Relaxed structures from a DFT study of Ga on Al's site at the threading edge (a-type) dislocation in AlN (P63mc)

They can include metastable forms and reference structures, such as a clean host or a free molecule. Learned potentials proposed many of the starting structures, and made any amorphous part.

The defect in the dipole's cell (Al339GaN340, charge +2, net moment 2 μB), relaxed in r2SCAN:
680
Lattice="26.4386 0 -0.0002 1.6211 26.9622 -0.0001 0 0 9.9566" pbc="T T T"
Al 20.396 21.872 0.003
Ga 24.04 21.912 0.047
N 8.978 9.065 1.833
N 22.181 16.219 1.848
N 23.434 19.133 1.849
N 18.923 0.204 1.899
N 22.193 0.181 1.899
N 15.629 0.337 1.9
N 25.488 0.268 1.898
N 2.375 0.425 1.897
N 12.305 0.532 1.901
N 5.702 0.588 1.899
N 9.003 0.646 1.901
N 20.571 2.831 1.894
N 23.813 2.847 1.894
N 0.648 2.944 1.896
N 17.325 2.901 1.896
N 3.966 3.107 1.899
N 14.036 3.055 1.9
N 7.33 3.301 1.903
N 10.685 3.273 1.904
N 19.005 5.518 1.891
N 22.191 5.486 1.889
N 25.387 5.533 1.891
N 15.799 5.63 1.898
N 2.177 5.659 1.898
N 12.525 5.835 1.909
N 5.475 5.874 1.908
N 8.97 6.261 1.931
N 20.655 8.184 1.881
N 23.728 8.188 1.881
N 17.603 8.277 1.882
N 26.786 8.29 1.882
N 3.346 8.481 1.879
N 14.609 8.456 1.881
N 11.734 8.729 1.86
N 6.215 8.768 1.856
N 19.203 10.943 1.873
N 22.189 10.877 1.872
N 25.176 10.95 1.874
N 1.681 11.147 1.877
N 16.261 11.132 1.877
N 4.586 11.393 1.872
N 13.358 11.369 1.873
N 7.482 11.634 1.861
N 10.472 11.623 1.862
N 20.711 13.594 1.864
N 23.66 13.597 1.865
N 17.802 13.805 1.874
N 26.57 13.813 1.874
N 3.043 14.05 1.876
N 14.894 14.038 1.875
N 11.969 14.245 1.871
N 5.976 14.253 1.871
N 8.975 14.321 1.869
N 19.33 16.454 1.867
N 25.032 16.46 1.87
N 1.494 16.711 1.878
N 16.436 16.711 1.876
N 4.448 16.897 1.876
N 13.49 16.896 1.875
N 7.458 16.993 1.875
N 10.487 16.993 1.875
N 20.908 19.123 1.855
N 18.096 19.367 1.872
N 26.261 19.358 1.878
N 2.815 19.525 1.881
N 15.115 19.537 1.879
N 5.88 19.636 1.881
N 12.062 19.644 1.88
N 8.974 19.678 1.881
N 20.42 21.841 1.91
N 17.043 22.08 1.899
N 27.323 22.052 1.903
N 4.155 22.212 1.893
N 13.788 22.241 1.892
N 7.377 22.305 1.89
N 10.579 22.316 1.89
N 22.177 24.47 1.906
N 25.501 24.545 1.904
N 18.854 24.578 1.903
N 2.404 24.721 1.898
N 15.524 24.782 1.898
N 5.71 24.875 1.895
N 12.239 24.923 1.896
N 8.981 24.955 1.895
N 23.941 21.833 1.976
Al 22.153 20.685 2.391
Al 18.937 2.014 2.474
Al 22.193 1.989 2.474
Al 15.659 2.142 2.476
Al 25.466 2.069 2.475
Al 2.334 2.218 2.476
Al 12.335 2.336 2.478
Al 5.671 2.389 2.477
Al 9.002 2.457 2.478
Al 20.592 4.629 2.475
Al 23.796 4.644 2.475
Al 0.584 4.737 2.478
Al 17.383 4.698 2.477
Al 14.137 4.846 2.482
Al 3.856 4.892 2.482
Al 7.22 5.088 2.5
Al 10.811 5.05 2.511
Al 19.101 7.313 2.478
Al 22.192 7.279 2.477
Al 25.287 7.327 2.478
Al 1.915 7.448 2.48
Al 16.043 7.423 2.481
Al 4.907 7.635 2.479
Al 13.052 7.604 2.481
Al 7.719 7.918 2.478
Al 10.216 7.892 2.478
Al 20.678 9.971 2.476
Al 23.702 9.975 2.476
Al 17.678 10.071 2.478
Al 26.705 10.084 2.478
Al 3.215 10.283 2.477
Al 14.731 10.26 2.477
Al 6.113 10.548 2.476
Al 11.831 10.519 2.476
Al 8.974 10.772 2.48
Al 22.186 12.648 2.475
Al 19.202 12.722 2.475
Al 25.171 12.729 2.476
Al 1.659 12.944 2.475
Al 16.278 12.931 2.474
Al 4.571 13.184 2.475
Al 13.369 13.166 2.474
Al 7.491 13.39 2.478
Al 10.455 13.382 2.478
Al 20.695 15.347 2.476
Al 23.668 15.35 2.478
Al 17.804 15.593 2.474
Al 26.561 15.6 2.476
Al 3.03 15.843 2.476
Al 14.903 15.835 2.474
Al 5.978 16.031 2.476
Al 11.963 16.024 2.476
Al 8.972 16.095 2.476
Al 22.175 17.93 2.474
Al 19.412 18.224 2.471
Al 24.933 18.229 2.472
Al 1.386 18.5 2.478
Al 16.538 18.504 2.474
Al 4.383 18.682 2.475
Al 13.554 18.683 2.474
Al 7.439 18.776 2.474
Al 10.508 18.776 2.473
Al 18.631 21.114 2.451
Al 25.741 21.097 2.48
Al 2.581 21.301 2.471
Al 15.357 21.316 2.467
Al 5.794 21.42 2.472
Al 12.158 21.429 2.471
Al 8.979 21.463 2.471
Al 20.495 23.655 2.464
Al 23.851 23.661 2.485
Al 27.221 23.843 2.474
Al 17.138 23.875 2.47
Al 4.094 24 2.473
Al 13.847 24.033 2.472
Al 7.362 24.095 2.473
Al 10.601 24.107 2.473
Al 22.174 26.298 2.472
Al 18.876 26.395 2.472
Al 25.476 26.36 2.474
Al 2.366 26.516 2.475
Al 15.553 26.585 2.473
Al 5.688 26.67 2.474
Al 12.254 26.724 2.474
Al 8.982 26.754 2.474
N 7.704 7.843 4.341
N 10.233 7.82 4.344
N 8.973 10.737 4.337
N 20.686 15.33 4.35
N 22.178 17.893 4.321
N 19.414 18.211 4.345
N 24.935 18.213 4.347
N 18.934 2.033 4.386
N 22.194 2.008 4.384
N 25.469 2.094 4.384
N 15.651 2.169 4.388
N 2.339 2.251 4.386
N 5.68 2.425 4.392
N 12.322 2.372 4.393
N 9.002 2.488 4.394
N 20.592 4.643 4.379
N 17.382 4.714 4.382
N 23.797 4.659 4.379
N 0.584 4.757 4.381
N 3.859 4.919 4.388
N 14.129 4.871 4.39
N 7.247 5.132 4.399
N 10.761 5.107 4.4
N 19.102 7.312 4.37
N 22.192 7.282 4.37
N 25.286 7.328 4.37
N 1.911 7.442 4.369
N 16.046 7.415 4.37
N 4.897 7.612 4.362
N 13.06 7.581 4.365
N 20.675 9.964 4.364
N 23.705 9.969 4.364
N 17.669 10.055 4.365
N 26.713 10.07 4.365
N 14.72 10.236 4.367
N 3.225 10.26 4.366
N 6.12 10.518 4.356
N 11.822 10.488 4.359
N 22.186 12.639 4.358
N 19.189 12.706 4.36
N 25.184 12.713 4.36
N 1.675 12.922 4.365
N 16.262 12.908 4.364
N 13.353 13.141 4.364
N 4.585 13.16 4.363
N 7.498 13.368 4.354
N 10.446 13.359 4.354
N 23.677 15.332 4.351
N 17.795 15.575 4.361
N 26.569 15.582 4.362
N 3.038 15.825 4.366
N 14.895 15.815 4.365
N 5.984 16.016 4.363
N 11.956 16.008 4.362
N 8.972 16.082 4.361
N 1.376 18.49 4.37
N 16.547 18.491 4.367
N 4.379 18.677 4.372
N 13.558 18.675 4.37
N 7.438 18.774 4.37
N 10.509 18.773 4.369
N 22.165 20.698 4.424
N 18.647 21.111 4.393
N 25.711 21.1 4.411
N 2.564 21.31 4.388
N 15.37 21.322 4.385
N 5.788 21.431 4.381
N 12.164 21.438 4.38
N 8.98 21.474 4.378
N 20.492 23.68 4.391
N 23.851 23.67 4.403
N 17.138 23.896 4.388
N 27.216 23.865 4.389
N 4.092 24.024 4.386
N 7.362 24.117 4.383
N 10.602 24.127 4.383
N 13.848 24.054 4.385
N 22.173 26.314 4.39
N 18.871 26.419 4.389
N 25.478 26.381 4.389
N 2.368 26.546 4.387
N 15.547 26.614 4.389
N 5.693 26.702 4.387
N 8.983 26.781 4.387
N 12.251 26.752 4.388
Al 12.541 5.833 4.946
Al 5.453 5.871 4.944
Al 8.974 6.269 4.87
Al 18.92 0.232 4.963
Al 22.194 0.209 4.964
Al 25.493 0.3 4.963
Al 15.622 0.366 4.963
Al 2.378 0.457 4.963
Al 5.704 0.611 4.962
Al 12.3 0.556 4.962
Al 9.001 0.662 4.961
Al 17.326 2.921 4.962
Al 20.572 2.852 4.962
Al 23.814 2.869 4.962
Al 0.647 2.97 4.961
Al 3.963 3.13 4.96
Al 14.037 3.075 4.961
Al 7.329 3.319 4.956
Al 10.681 3.294 4.957
Al 19.012 5.527 4.961
Al 22.192 5.497 4.961
Al 25.381 5.545 4.96
Al 15.813 5.636 4.959
Al 2.161 5.668 4.957
Al 20.656 8.181 4.963
Al 23.727 8.186 4.962
Al 17.608 8.269 4.964
Al 26.781 8.284 4.963
Al 14.618 8.444 4.966
Al 3.336 8.47 4.964
Al 11.736 8.715 4.962
Al 6.213 8.751 4.961
Al 8.976 9.027 4.964
Al 19.196 10.928 4.965
Al 22.188 10.865 4.965
Al 25.182 10.935 4.965
Al 1.689 11.128 4.964
Al 16.253 11.113 4.964
Al 4.593 11.375 4.964
Al 13.35 11.351 4.964
Al 7.49 11.616 4.966
Al 10.461 11.605 4.966
Al 20.703 13.572 4.967
Al 23.668 13.574 4.967
Al 17.786 13.781 4.963
Al 26.585 13.788 4.964
Al 3.059 14.028 4.964
Al 14.878 14.016 4.963
Al 5.988 14.238 4.965
Al 11.956 14.229 4.965
Al 8.974 14.311 4.964
Al 22.181 16.186 4.969
Al 19.321 16.425 4.964
Al 25.04 16.427 4.967
Al 1.504 16.688 4.968
Al 16.425 16.687 4.965
Al 4.456 16.883 4.967
Al 13.481 16.881 4.966
Al 7.461 16.987 4.966
Al 10.484 16.986 4.965
Al 23.423 19.05 4.977
Al 20.926 19.052 4.961
Al 18.104 19.345 4.967
Al 26.253 19.332 4.973
Al 2.812 19.519 4.971
Al 15.118 19.529 4.968
Al 5.88 19.637 4.968
Al 12.063 19.643 4.966
Al 8.974 19.681 4.966
Al 20.371 21.895 4.99
Al 23.969 21.884 4.999
Al 17.036 22.104 4.968
Al 27.33 22.081 4.975
Al 4.156 22.232 4.967
Al 7.377 22.32 4.965
Al 10.58 22.329 4.964
Al 13.788 22.256 4.965
Al 22.169 24.503 4.97
Al 18.841 24.614 4.966
Al 25.513 24.583 4.97
Al 2.41 24.754 4.966
Al 15.516 24.809 4.964
Al 5.714 24.901 4.964
Al 12.236 24.943 4.963
Al 8.982 24.974 4.963
N 11.734 8.729 6.838
N 6.215 8.768 6.834
N 8.978 9.065 6.811
N 4.586 11.392 6.85
N 7.482 11.634 6.839
N 10.472 11.623 6.84
N 20.711 13.594 6.843
N 23.66 13.597 6.843
N 11.969 14.245 6.849
N 5.976 14.253 6.849
N 8.975 14.321 6.847
N 22.181 16.22 6.826
N 19.329 16.455 6.846
N 25.033 16.459 6.849
N 20.906 19.121 6.822
N 23.438 19.128 6.84
N 18.923 0.205 6.877
N 22.192 0.18 6.877
N 15.629 0.337 6.878
N 25.488 0.268 6.876
N 2.375 0.425 6.875
N 12.305 0.533 6.879
N 5.702 0.588 6.877
N 9.003 0.646 6.88
N 20.571 2.831 6.872
N 23.813 2.847 6.872
N 0.648 2.944 6.874
N 17.325 2.901 6.875
N 3.966 3.107 6.877
N 14.036 3.055 6.879
N 7.33 3.301 6.882
N 10.685 3.273 6.883
N 19.005 5.518 6.869
N 22.191 5.486 6.867
N 25.386 5.533 6.869
N 15.799 5.63 6.876
N 2.177 5.659 6.876
N 12.525 5.835 6.887
N 5.475 5.874 6.886
N 8.97 6.261 6.909
N 20.655 8.184 6.859
N 23.728 8.188 6.859
N 17.603 8.277 6.86
N 26.786 8.29 6.86
N 3.346 8.481 6.857
N 14.609 8.456 6.859
N 19.203 10.943 6.852
N 22.189 10.877 6.851
N 25.176 10.95 6.852
N 1.681 11.146 6.855
N 16.261 11.132 6.855
N 13.358 11.369 6.852
N 17.802 13.805 6.852
N 26.57 13.813 6.853
N 3.043 14.049 6.854
N 14.894 14.038 6.854
N 1.495 16.711 6.856
N 16.435 16.711 6.854
N 4.448 16.897 6.855
N 13.49 16.896 6.854
N 7.458 16.993 6.853
N 10.487 16.993 6.853
N 18.093 19.368 6.85
N 26.263 19.354 6.852
N 2.816 19.525 6.86
N 15.113 19.538 6.857
N 5.881 19.636 6.86
N 12.062 19.644 6.859
N 8.974 19.678 6.859
N 20.407 21.845 6.883
N 23.937 21.835 6.891
N 17.04 22.081 6.876
N 27.326 22.053 6.876
N 4.155 22.212 6.871
N 13.787 22.241 6.87
N 7.377 22.305 6.868
N 10.579 22.316 6.868
N 22.172 24.471 6.883
N 25.505 24.547 6.881
N 18.852 24.58 6.882
N 2.405 24.721 6.876
N 15.523 24.783 6.876
N 5.71 24.876 6.874
N 12.239 24.924 6.874
N 8.981 24.955 6.873
Al 19.411 18.226 7.448
Al 22.127 20.684 7.362
Al 18.623 21.114 7.435
Al 25.73 21.102 7.42
Al 2.58 21.301 7.447
Al 15.355 21.316 7.446
Al 5.794 21.42 7.449
Al 12.158 21.429 7.449
Al 8.979 21.463 7.45
Al 23.852 23.647 7.434
Al 20.493 23.658 7.446
Al 17.137 23.875 7.449
Al 25.477 26.359 7.45
Al 18.937 2.014 7.453
Al 22.193 1.989 7.452
Al 15.659 2.142 7.454
Al 25.466 2.069 7.453
Al 2.334 2.218 7.454
Al 12.335 2.336 7.456
Al 5.671 2.389 7.455
Al 9.002 2.457 7.457
Al 20.592 4.629 7.454
Al 23.796 4.644 7.454
Al 0.584 4.737 7.456
Al 17.383 4.698 7.455
Al 14.137 4.846 7.461
Al 3.856 4.892 7.46
Al 7.22 5.088 7.478
Al 10.811 5.05 7.489
Al 19.101 7.313 7.456
Al 22.192 7.279 7.455
Al 25.287 7.327 7.456
Al 1.915 7.448 7.458
Al 16.043 7.423 7.459
Al 4.907 7.635 7.457
Al 13.052 7.604 7.46
Al 7.719 7.918 7.456
Al 10.216 7.892 7.456
Al 20.678 9.971 7.455
Al 23.702 9.975 7.455
Al 17.678 10.071 7.456
Al 26.705 10.084 7.456
Al 3.215 10.283 7.455
Al 14.731 10.26 7.456
Al 6.113 10.548 7.454
Al 11.831 10.519 7.454
Al 8.974 10.772 7.459
Al 22.186 12.649 7.453
Al 19.202 12.723 7.454
Al 25.171 12.729 7.454
Al 1.659 12.944 7.454
Al 16.278 12.931 7.453
Al 4.571 13.184 7.453
Al 13.369 13.166 7.453
Al 7.491 13.39 7.456
Al 10.455 13.382 7.456
Al 20.695 15.348 7.454
Al 23.668 15.35 7.456
Al 17.803 15.593 7.452
Al 26.561 15.599 7.454
Al 3.03 15.843 7.454
Al 14.903 15.835 7.452
Al 5.978 16.031 7.454
Al 11.963 16.024 7.454
Al 8.973 16.095 7.454
Al 22.173 17.93 7.454
Al 24.936 18.228 7.454
Al 1.386 18.5 7.455
Al 16.537 18.504 7.453
Al 4.384 18.682 7.453
Al 13.553 18.683 7.452
Al 7.439 18.776 7.452
Al 10.508 18.776 7.452
Al 27.221 23.842 7.45
Al 4.094 24 7.451
Al 13.847 24.033 7.45
Al 7.362 24.095 7.451
Al 10.601 24.107 7.451
Al 22.174 26.297 7.451
Al 18.876 26.395 7.451
Al 2.366 26.516 7.452
Al 15.553 26.585 7.452
Al 5.688 26.67 7.452
Al 12.254 26.724 7.452
Al 8.982 26.754 7.452
N 19.102 7.312 9.348
N 22.192 7.282 9.348
N 25.286 7.328 9.348
N 1.911 7.443 9.347
N 16.046 7.415 9.348
N 4.897 7.613 9.34
N 13.06 7.581 9.343
N 7.704 7.843 9.319
N 10.233 7.82 9.322
N 20.675 9.964 9.342
N 23.705 9.969 9.342
N 17.669 10.055 9.343
N 26.713 10.07 9.343
N 14.72 10.236 9.345
N 3.225 10.26 9.344
N 6.12 10.517 9.335
N 11.822 10.488 9.337
N 8.973 10.737 9.315
N 22.186 12.638 9.337
N 19.189 12.706 9.338
N 25.184 12.713 9.338
N 1.674 12.923 9.343
N 16.261 12.908 9.343
N 13.353 13.14 9.342
N 4.586 13.16 9.341
N 7.498 13.368 9.332
N 10.446 13.358 9.332
N 20.685 15.328 9.328
N 23.677 15.332 9.329
N 17.794 15.574 9.339
N 26.568 15.584 9.341
N 3.038 15.824 9.345
N 14.894 15.815 9.344
N 5.984 16.016 9.341
N 11.955 16.008 9.341
N 8.972 16.082 9.34
N 22.173 17.889 9.302
N 19.409 18.207 9.322
N 24.932 18.22 9.33
N 1.379 18.487 9.349
N 16.545 18.49 9.346
N 4.38 18.676 9.35
N 13.557 18.675 9.348
N 7.438 18.774 9.348
N 10.509 18.773 9.348
N 18.934 2.034 9.364
N 22.194 2.009 9.363
N 25.47 2.097 9.362
N 15.651 2.168 9.367
N 2.339 2.252 9.365
N 5.68 2.425 9.37
N 12.322 2.372 9.372
N 9.002 2.488 9.373
N 20.592 4.643 9.357
N 17.382 4.714 9.36
N 23.797 4.66 9.357
N 0.584 4.758 9.36
N 3.86 4.92 9.367
N 14.129 4.871 9.368
N 7.247 5.132 9.377
N 10.761 5.107 9.379
N 22.042 20.668 9.379
N 18.64 21.111 9.374
N 25.765 21.09 9.355
N 2.571 21.31 9.366
N 15.369 21.322 9.364
N 5.79 21.431 9.359
N 12.164 21.438 9.358
N 8.98 21.474 9.356
N 20.494 23.674 9.372
N 23.858 23.713 9.358
N 17.138 23.896 9.367
N 27.22 23.868 9.369
N 4.094 24.025 9.364
N 7.363 24.117 9.361
N 10.602 24.127 9.361
N 13.848 24.054 9.363
N 22.172 26.316 9.369
N 18.871 26.417 9.368
N 25.481 26.39 9.366
N 2.369 26.548 9.365
N 15.547 26.614 9.367
N 5.693 26.702 9.366
N 8.984 26.781 9.366
N 12.251 26.752 9.366
Al 8.974 6.269 9.848
Al 18.919 0.232 9.941
Al 22.194 0.211 9.941
Al 25.496 0.305 9.941
Al 15.623 0.365 9.941
Al 2.379 0.458 9.941
Al 5.704 0.612 9.94
Al 12.3 0.556 9.94
Al 9.001 0.662 9.94
Al 17.326 2.922 9.94
Al 20.572 2.852 9.94
Al 23.814 2.87 9.94
Al 0.648 2.971 9.94
Al 3.963 3.13 9.939
Al 14.037 3.075 9.939
Al 7.329 3.319 9.934
Al 10.681 3.294 9.935
Al 19.012 5.527 9.939
Al 22.192 5.497 9.939
Al 25.381 5.545 9.938
Al 15.813 5.636 9.937
Al 2.162 5.668 9.935
Al 12.541 5.833 9.925
Al 5.453 5.871 9.922
Al 20.656 8.181 9.941
Al 23.727 8.186 9.941
Al 17.608 8.269 9.942
Al 26.781 8.285 9.941
Al 14.618 8.444 9.944
Al 3.337 8.47 9.943
Al 11.736 8.715 9.941
Al 6.213 8.751 9.939
Al 8.976 9.027 9.942
Al 19.196 10.928 9.943
Al 22.188 10.864 9.943
Al 25.182 10.935 9.943
Al 1.689 11.128 9.942
Al 16.253 11.112 9.942
Al 4.593 11.375 9.942
Al 13.35 11.351 9.942
Al 7.49 11.616 9.944
Al 10.461 11.605 9.944
Al 20.702 13.571 9.945
Al 23.668 13.574 9.946
Al 17.786 13.78 9.941
Al 26.585 13.789 9.942
Al 3.059 14.028 9.943
Al 14.878 14.016 9.942
Al 5.988 14.238 9.943
Al 11.956 14.229 9.943
Al 8.974 14.311 9.942
Al 22.18 16.184 9.948
Al 19.32 16.424 9.941
Al 25.038 16.43 9.944
Al 1.505 16.687 9.946
Al 16.424 16.687 9.943
Al 4.457 16.883 9.946
Al 13.481 16.881 9.944
Al 7.461 16.987 9.944
Al 10.484 16.986 9.944
Al 20.918 19.053 9.939
Al 23.412 19.06 9.944
Al 18.102 19.345 9.944
Al 2.814 19.519 9.949
Al 15.117 19.529 9.946
Al 5.881 19.637 9.946
Al 12.063 19.643 9.945
Al 8.975 19.681 9.944
Al 17.038 22.103 9.947
Al 4.16 22.232 9.946
Al 7.378 22.32 9.943
Al 10.58 22.33 9.942
Al 13.788 22.256 9.944
Al 22.166 24.506 9.947
Al 18.844 24.609 9.943
Al 25.524 24.598 9.947
Al 2.413 24.757 9.945
Al 15.517 24.809 9.942
Al 5.715 24.901 9.943
Al 12.236 24.943 9.941
Al 8.982 24.974 9.941
Al 26.259 19.329 9.952
Al 27.346 22.083 9.952
